Relaxed structures: P63/mmc InGaO3(0001) on Pnma LaFeO3(110)

6 cells of InGaO3(0001) on 1 of LaFeO3(110), with [01-10] along [001]; the film is strained by −3.8% and −3.8% in the plane and +3.5% along its normal. The learned potential PET-MAD placed the film on the substrate, for up to three pairs of terminations. DFT then relaxed up to 6 Å on each side of the interface, with the rest of the substrate held and the rest of the film rigid, and the same atoms of each slab alone.

The interface (16 Fe, 18 Ga, 18 In, 16 La and 102 O atoms), relaxed in r2SCAN+rVV10:
170
Lattice="5.5332 0 0 0 9.5853 0 0 0 51.2" pbc="T T F"
O 0.411 5.012 6.9
O 3.779 2.692 7.048
La 2.684 4.854 7.003
O 3.648 6.922 7.102
Fe 5.276 6.367 7.955
Fe 2.76 1.721 8.163
O 1.377 0.604 8.564
La 5.369 3.13 9.028
La 2.789 8.087 8.979
O 2.19 3.289 9.088
O 4.27 5.21 9.13
O 1.572 6.026 9.103
O 5.236 7.93 9.107
O 4.043 0.959 9.327
Fe 0.058 0.035 10.079
Fe 2.694 4.833 10.216
O 1.525 8.719 11.009
O 0.394 1.682 11.16
La 0.035 6.523 11.165
O 3.94 3.666 11.278
O 3.139 6.413 11.339
O 1.192 4.404 11.38
La 2.799 1.53 11.455
O 4.295 8.959 11.545
Fe 0 3.223 12.392
Fe 2.767 8.016 12.392
O 1.206 7.066 13.194
La 2.731 4.914 13.387
O 2.353 0.07 13.459
O 4.328 2.062 13.491
O 1.561 2.781 13.554
O 5.12 4.773 13.586
La 5.498 9.514 13.658
O 3.972 7.362 13.851
Fe 2.767 1.62 14.653
Fe 0 6.412 14.653
O 1.561 5.463 15.455
La 0.035 3.31 15.649
O 0.413 8.052 15.72
O 3.972 0.459 15.753
O 1.206 1.177 15.815
O 3.18 3.17 15.847
La 2.802 7.911 15.919
O 4.328 5.759 16.113
Fe 0 0.017 16.914
Fe 2.767 4.809 16.914
O 1.206 3.86 17.716
La 2.731 1.707 17.91
O 2.353 6.449 17.982
O 4.328 8.441 18.014
O 5.12 1.567 18.108
O 1.561 9.16 18.076
La 5.498 6.308 18.18
O 3.972 4.156 18.374
Fe 5.53 3.19 19.157
Fe 2.769 8.026 19.159
O 1.647 2.377 19.974
La 0.005 0.117 20.175
O 4.06 6.988 20.25
O 0.262 4.812 20.251
O 1.305 7.422 20.334
O 3.082 9.573 20.325
La 2.753 4.752 20.419
O 4.438 2.37 20.585
Fe 0.01 6.422 21.428
Fe 2.798 1.598 21.459
O 1.054 1.032 22.226
O 2.825 3.295 22.41
La 2.794 7.889 22.42
O 1.266 5.456 22.547
O 4.034 5.776 22.533
La 5.503 3.29 22.575
O 0.233 7.99 22.696
O 3.836 0.508 22.796
Fe 0.234 0.074 23.61
Fe 2.659 4.675 23.802
O 4.348 4.336 24.645
O 2.288 6.603 24.594
Ga 3.489 0.677 24.742
O 4.981 1.702 24.681
La 5.484 6.344 24.707
O 1.848 9.441 24.729
O 1.308 3.787 24.754
O 4.293 8.501 24.904
Ga 5.38 3.167 25.74
Ga 2.654 7.941 25.767
O 3.696 0.508 27.037
O 0.86 2.162 27.114
O 0.936 5.338 27.146
O 3.705 6.908 27.095
O 1.184 8.302 27.066
O 3.957 3.578 27.15
In 1.902 0.491 28.141
In 1.956 3.691 28.073
In 4.703 8.48 28.112
In 4.705 5.251 28.292
In 4.665 2.04 28.436
In 1.911 6.825 28.441
O 0.106 0.396 29.319
O 2.765 2.077 29.345
O 0.134 3.673 29.404
O 2.866 5.197 29.358
O 0.01 6.91 29.375
O 2.872 8.499 29.358
Ga 0.076 0.466 31.349
O 1.921 0.467 31.348
Ga 2.843 2.064 31.349
O 4.687 2.064 31.348
Ga 0.076 3.662 31.349
O 1.921 3.662 31.348
Ga 2.843 5.259 31.349
O 4.687 5.259 31.348
Ga 0.076 6.857 31.349
O 1.921 6.857 31.348
Ga 2.843 8.454 31.349
O 4.687 8.454 31.348
O 0.076 0.466 33.339
O 2.843 2.063 33.339
O 0.076 3.661 33.339
O 2.843 5.258 33.339
O 0.076 6.856 33.339
O 2.843 8.454 33.339
In 1.921 0.465 34.459
In 4.688 2.063 34.459
In 1.921 3.66 34.459
In 4.688 5.258 34.459
In 1.921 6.855 34.459
In 4.688 8.453 34.459
O 3.766 0.464 35.578
O 0.999 2.062 35.578
O 3.766 3.659 35.578
O 0.999 5.257 35.578
O 3.766 6.854 35.578
O 0.999 8.452 35.578
O 1.921 0.465 37.567
Ga 3.765 0.466 37.569
Ga 0.998 2.063 37.569
O 4.687 2.062 37.567
O 1.921 3.66 37.567
Ga 3.765 3.661 37.569
Ga 0.998 5.258 37.569
O 4.687 5.258 37.567
O 1.921 6.855 37.567
Ga 3.765 6.856 37.569
Ga 0.998 8.453 37.569
O 4.687 8.453 37.567
O 0.983 2.063 39.512
O 0.983 5.258 39.512
O 0.983 8.453 39.512
O 3.779 0.466 39.602
O 3.779 3.661 39.602
O 3.779 6.856 39.602
In 1.897 0.465 40.567
In 1.897 3.66 40.567
In 1.897 6.856 40.567
In 4.723 2.063 40.788
In 4.723 5.258 40.788
In 4.723 8.453 40.788
O 0.155 0.466 41.788
O 2.775 2.065 41.827
O 0.155 3.661 41.788
O 2.775 5.26 41.827
O 0.155 6.856 41.788
O 2.775 8.455 41.827
Ga 2.149 2.07 43.551
Ga 2.149 5.265 43.551
Ga 2.149 8.46 43.551
O 2.064 0.473 44.326
O 2.064 3.668 44.326
O 2.064 6.863 44.326

The strained slab of P63/mmc InGaO3(0001) alone (18 Ga, 18 In and 54 O atoms), relaxed in r2SCAN+rVV10:
90
Lattice="5.5332 0 0 0 9.5853 0 0 0 33.6" pbc="T T F"
O 4.605 2.066 6.963
O 4.604 5.261 6.964
O 4.604 8.457 6.963
Ga 4.535 0.469 7.735
Ga 4.535 3.664 7.735
Ga 4.535 6.859 7.735
O 3.831 0.468 9.431
O 3.831 3.663 9.431
O 3.83 6.859 9.431
O 0.908 2.066 9.456
O 0.908 5.261 9.455
O 0.908 8.456 9.455
In 1.883 0.468 10.463
In 1.883 3.663 10.463
In 1.883 6.858 10.463
In 4.704 2.066 10.696
In 4.705 5.261 10.696
In 4.705 8.456 10.696
O 0.093 0.469 11.743
O 2.82 2.066 11.652
O 0.093 3.663 11.743
O 2.82 5.261 11.652
O 0.093 6.859 11.743
O 2.82 8.456 11.652
Ga 0.078 0.469 13.689
O 1.923 0.469 13.688
Ga 2.845 2.067 13.689
O 4.689 2.067 13.688
Ga 0.078 3.664 13.689
O 1.923 3.664 13.688
Ga 2.845 5.262 13.689
O 4.689 5.262 13.688
Ga 0.078 6.859 13.689
O 1.923 6.859 13.688
Ga 2.845 8.457 13.689
O 4.689 8.457 13.688
O 0.078 0.468 15.679
O 2.845 2.066 15.679
O 0.078 3.663 15.679
O 2.845 5.261 15.679
O 0.078 6.859 15.679
O 2.845 8.456 15.679
In 1.924 0.468 16.799
In 4.69 2.065 16.799
In 1.924 3.663 16.799
In 4.69 5.26 16.799
In 1.924 6.858 16.799
In 4.69 8.456 16.799
O 3.768 0.467 17.919
O 1.002 2.064 17.919
O 3.768 3.662 17.919
O 1.002 5.259 17.919
O 3.768 6.857 17.919
O 1.002 8.454 17.919
O 1.923 0.468 19.907
Ga 3.767 0.468 19.909
Ga 1 2.066 19.909
O 4.69 2.065 19.907
O 1.923 3.663 19.907
Ga 3.767 3.663 19.909
Ga 1 5.261 19.909
O 4.69 5.26 19.907
O 1.923 6.858 19.907
Ga 3.767 6.858 19.909
Ga 1 8.456 19.909
O 4.69 8.455 19.907
O 3.781 0.468 21.942
O 0.985 2.065 21.852
O 3.781 3.663 21.942
O 0.985 5.261 21.852
O 3.781 6.858 21.942
O 0.985 8.456 21.852
In 1.899 0.468 22.907
In 1.899 3.663 22.907
In 1.899 6.858 22.907
In 4.725 2.066 23.128
In 4.725 5.261 23.128
In 4.725 8.456 23.128
O 0.157 0.468 24.128
O 0.157 3.663 24.128
O 0.157 6.859 24.128
O 2.777 2.067 24.167
O 2.777 5.263 24.167
O 2.777 8.458 24.167
Ga 2.151 2.073 25.892
Ga 2.151 5.268 25.892
Ga 2.151 8.463 25.892
O 2.066 0.475 26.666
O 2.066 3.67 26.666
O 2.066 6.865 26.666

The interface (16 Fe, 18 Ga, 18 In, 16 La and 102 O atoms), relaxed in r2SCAN+rVV10:
170
Lattice="5.5332 0 0 0 9.5853 0 0 0 51.84" pbc="T T F"
O 0.111 7.269 6.759
La 5.381 9.5 7.123
O 3.012 9.464 7.326
O 4.546 2.182 7.457
Fe 2.95 1.549 8.286
Fe 5.515 6.405 8.288
O 1.145 0.706 8.981
O 4.364 5.298 9.203
O 2.365 3.113 9.259
O 1.512 5.967 9.282
O 5.136 8.032 9.324
La 2.701 8.11 9.267
La 5.481 3.055 9.365
O 3.94 0.872 9.774
Fe 2.755 4.779 10.228
Fe 5.526 0.03 10.489
O 1.535 8.691 11.245
La 0 6.427 11.447
O 0.368 1.65 11.525
O 4.013 3.743 11.461
O 1.257 4.329 11.543
O 3.12 6.393 11.505
La 2.771 1.609 11.691
O 4.332 8.885 11.866
Fe 0 3.223 12.631
Fe 2.767 8.016 12.631
O 1.206 7.066 13.433
La 2.731 4.914 13.626
O 2.353 0.07 13.698
O 4.328 2.062 13.73
O 1.561 2.781 13.793
O 5.12 4.773 13.825
La 5.498 9.514 13.897
O 3.972 7.362 14.09
Fe 2.767 1.62 14.892
Fe 0 6.412 14.892
O 1.561 5.463 15.694
La 0.035 3.31 15.888
O 3.972 0.459 15.992
O 0.413 8.052 15.959
O 1.206 1.177 16.054
O 3.18 3.17 16.086
La 2.802 7.911 16.158
O 4.328 5.759 16.352
Fe 0 0.017 17.154
Fe 2.767 4.809 17.154
O 1.206 3.86 17.955
La 2.731 1.707 18.149
O 2.353 6.449 18.221
O 5.12 1.567 18.348
O 4.328 8.441 18.253
O 1.561 9.16 18.315
La 5.498 6.308 18.419
O 3.972 4.156 18.613
Fe 5.53 3.218 19.4
Fe 2.759 7.994 19.387
O 1.553 2.274 20.219
La 0.035 0.098 20.445
O 0.392 4.847 20.512
O 3.967 6.848 20.53
O 3.173 9.583 20.508
O 1.195 7.562 20.559
La 2.792 4.727 20.671
O 4.34 2.596 20.854
Fe 2.806 1.608 21.576
Fe 5.508 6.399 21.782
O 1.319 0.621 22.488
La 2.734 8.128 22.563
O 1.609 5.947 22.724
O 2.4 3.217 22.757
O 4.285 5.187 22.785
O 5.123 8.011 22.782
La 5.508 3.167 22.891
O 4.096 0.92 22.953
Fe 2.724 5.091 23.911
Fe 0.064 9.369 23.967
La 2.649 1.662 24.721
O 1.831 8.716 24.731
O 0.444 1.591 24.764
O 1.904 4.098 25.253
O 3.403 6.323 25.446
O 4.313 9.445 25.613
O 4.195 3.097 25.764
Ga 3.05 8.067 26.056
Ga 5.075 1.566 26.309
Ga 3.239 4.673 26.49
O 2.189 8.795 27.669
O 1.962 2.509 27.919
O 2.114 5.625 27.861
O 4.683 7.385 27.93
O 4.838 1.108 28.029
O 4.552 4.32 27.973
In 1.062 7.34 28.8
In 1.001 4.174 28.925
In 3.874 8.964 29.042
In 1.123 1.004 29.14
In 3.773 2.666 29.122
In 3.821 5.864 29.242
O 0.212 5.807 30.137
O 0.211 8.969 30.108
O 2.964 0.964 30.161
O 0.126 2.628 30.169
O 2.829 4.208 30.211
O 2.813 7.456 30.167
O 1.062 1.011 32.147
Ga 2.906 1.011 32.147
Ga 0.14 2.609 32.147
O 3.828 2.609 32.147
O 1.062 4.206 32.147
Ga 2.906 4.206 32.147
Ga 0.14 5.804 32.147
O 3.828 5.804 32.147
O 1.062 7.401 32.147
Ga 2.906 7.401 32.147
Ga 0.14 8.999 32.147
O 3.828 8.999 32.147
O 2.906 1.011 34.137
O 0.14 2.608 34.137
O 2.906 4.206 34.137
O 0.14 5.803 34.137
O 2.906 7.401 34.137
O 0.14 8.998 34.137
In 1.061 1.01 35.258
In 3.828 2.608 35.258
In 1.061 4.205 35.258
In 3.828 5.803 35.258
In 1.061 7.4 35.258
In 3.828 8.998 35.258
O 4.75 1.009 36.377
O 1.983 2.606 36.377
O 4.75 4.204 36.377
O 1.983 5.801 36.377
O 4.75 7.399 36.377
O 1.983 8.997 36.377
O 1.062 1.01 38.365
Ga 4.751 1.01 38.367
Ga 1.984 2.608 38.367
O 3.828 2.607 38.365
O 1.062 4.205 38.365
Ga 4.751 4.205 38.367
Ga 1.984 5.803 38.367
O 3.828 5.802 38.365
O 1.062 7.4 38.365
Ga 4.751 7.401 38.367
Ga 1.984 8.998 38.367
O 3.828 8.997 38.365
O 1.999 2.608 40.311
O 1.999 5.803 40.311
O 1.999 8.998 40.311
O 4.737 1.01 40.4
O 4.737 4.205 40.4
O 4.737 7.4 40.4
In 1.086 1.01 41.366
In 1.086 4.205 41.366
In 1.086 7.4 41.366
In 3.793 2.608 41.586
In 3.793 5.803 41.586
In 3.793 8.998 41.586
O 2.827 1.011 42.587
O 0.207 2.61 42.626
O 2.827 4.206 42.587
O 0.207 5.805 42.626
O 2.827 7.401 42.587
O 0.207 9 42.626
Ga 0.833 2.615 44.35
Ga 0.833 5.81 44.35
Ga 0.833 9.005 44.35
O 0.918 1.018 45.125
O 0.918 4.213 45.125
O 0.918 7.408 45.125

The interface (16 Fe, 18 Ga, 18 In, 16 La and 102 O atoms), relaxed in r2SCAN+rVV10:
170
Lattice="5.5332 0 0 0 9.5853 0 0 0 51.84" pbc="T T F"
O 5.285 5.746 6.796
La 3.23 5.103 7.068
O 3.803 2.833 7.429
O 2.238 7.223 7.461
Fe 0.538 6.742 8.069
Fe 2.805 1.77 8.497
O 1.461 0.587 8.88
O 4.012 5.287 9.249
O 5.323 7.962 9.291
O 1.213 5.622 9.442
La 2.942 8.13 9.429
La 5.392 3.29 9.481
O 4.103 0.93 9.593
O 2.202 3.078 9.673
Fe 0.156 0.099 10.3
Fe 2.648 4.796 10.46
O 1.522 8.723 11.295
La 0.009 6.507 11.442
O 0.378 1.684 11.482
O 4.024 3.74 11.562
O 3.087 6.439 11.552
La 2.825 1.569 11.742
O 1.229 4.407 11.761
O 4.292 8.917 11.811
Fe 0 3.223 12.698
Fe 2.767 8.016 12.698
O 1.206 7.066 13.5
La 2.731 4.914 13.693
O 2.353 0.07 13.765
O 4.328 2.062 13.797
O 1.561 2.781 13.86
O 5.12 4.773 13.892
La 5.498 9.514 13.964
O 3.972 7.362 14.157
Fe 2.767 1.62 14.959
Fe 0 6.412 14.959
O 1.561 5.463 15.761
La 0.035 3.31 15.954
O 0.413 8.052 16.026
O 3.972 0.459 16.058
O 1.206 1.177 16.121
O 3.18 3.17 16.153
La 2.802 7.911 16.225
O 4.328 5.759 16.418
Fe 0 0.017 17.22
Fe 2.767 4.809 17.22
O 1.206 3.86 18.022
La 2.731 1.707 18.216
O 2.353 6.449 18.288
O 4.328 8.441 18.32
O 5.12 1.567 18.414
O 1.561 9.16 18.382
La 5.498 6.308 18.486
O 3.972 4.156 18.68
Fe 5.528 3.218 19.525
Fe 2.749 8.011 19.489
O 1.554 2.238 20.27
La 0.002 0.133 20.418
O 0.415 4.921 20.422
O 1.159 7.604 20.646
La 2.778 4.71 20.657
O 3.932 6.908 20.675
O 3.134 9.583 20.656
O 4.344 2.56 20.995
Fe 2.734 1.65 21.776
Fe 0.01 6.334 21.775
O 1.178 0.589 22.604
O 4.402 5.008 22.626
O 2.196 3.297 22.736
O 1.662 5.945 22.734
La 2.665 8.096 22.695
O 3.946 0.893 23.1
O 5.191 7.827 23.063
La 5.416 2.968 23.281
Fe 2.87 4.815 23.723
Fe 5.357 9.53 23.747
O 3.502 6.525 24.598
O 3.873 3.698 25.04
O 1.352 1.91 25.334
O 1.512 5.012 25.538
O 1.784 8.193 25.523
La 5.347 6.888 25.631
O 5.032 9.346 25.563
Ga 2.349 3.287 25.947
Ga 2.475 6.55 26.063
Ga 1.101 0.359 26.288
O 2.275 0.136 27.803
O 5.369 1.596 27.83
O 2.466 3.268 27.811
O 5.244 5.001 27.864
O 2.544 6.507 27.872
O 5.246 7.961 27.901
In 4.288 0.08 28.79
In 4.38 3.271 28.776
In 1.538 4.868 28.951
In 1.523 8.101 29.047
In 1.539 1.692 29.134
In 4.347 6.451 29.147
O 3.445 1.687 30.031
O 0.57 0.068 30.126
O 0.599 3.316 30.092
O 3.371 4.817 30.074
O 0.702 6.466 30.136
O 3.388 8.122 30.071
Ga 0.629 0.086 32.077
O 4.318 0.086 32.076
O 1.551 1.683 32.076
Ga 3.396 1.683 32.077
Ga 0.629 3.281 32.077
O 4.318 3.281 32.076
O 1.551 4.878 32.076
Ga 3.396 4.878 32.077
Ga 0.629 6.476 32.077
O 4.318 6.476 32.076
O 1.551 8.073 32.076
Ga 3.396 8.073 32.077
O 0.629 0.085 34.067
O 3.396 1.683 34.067
O 0.629 3.28 34.067
O 3.396 4.878 34.067
O 0.629 6.475 34.067
O 3.396 8.073 34.067
In 4.317 0.084 35.187
In 1.55 1.682 35.187
In 4.317 3.279 35.187
In 1.55 4.877 35.187
In 4.317 6.474 35.187
In 1.55 8.072 35.187
O 2.473 0.083 36.307
O 5.239 1.681 36.307
O 2.473 3.278 36.307
O 5.239 4.876 36.307
O 2.473 6.473 36.307
O 5.239 8.071 36.307
Ga 2.474 0.085 38.297
O 4.317 0.084 38.295
O 1.551 1.682 38.295
Ga 5.24 1.682 38.297
Ga 2.474 3.28 38.297
O 4.317 3.279 38.295
O 1.551 4.877 38.295
Ga 5.24 4.877 38.297
Ga 2.474 6.475 38.297
O 4.317 6.474 38.295
O 1.551 8.072 38.295
Ga 5.24 8.072 38.297
O 5.255 1.682 40.24
O 5.255 4.877 40.24
O 5.255 8.072 40.24
O 2.46 0.085 40.33
O 2.46 3.28 40.33
O 2.46 6.475 40.33
In 4.342 0.084 41.295
In 4.342 3.28 41.295
In 4.342 6.475 41.295
In 1.515 1.682 41.516
In 1.515 4.877 41.516
In 1.515 8.072 41.516
O 0.55 0.085 42.516
O 0.55 3.28 42.516
O 0.55 6.475 42.516
O 3.463 1.684 42.555
O 3.463 4.879 42.555
O 3.463 8.074 42.555
Ga 4.089 1.689 44.279
Ga 4.089 4.885 44.279
Ga 4.089 8.08 44.279
O 4.174 0.092 45.054
O 4.174 3.287 45.054
O 4.174 6.482 45.054
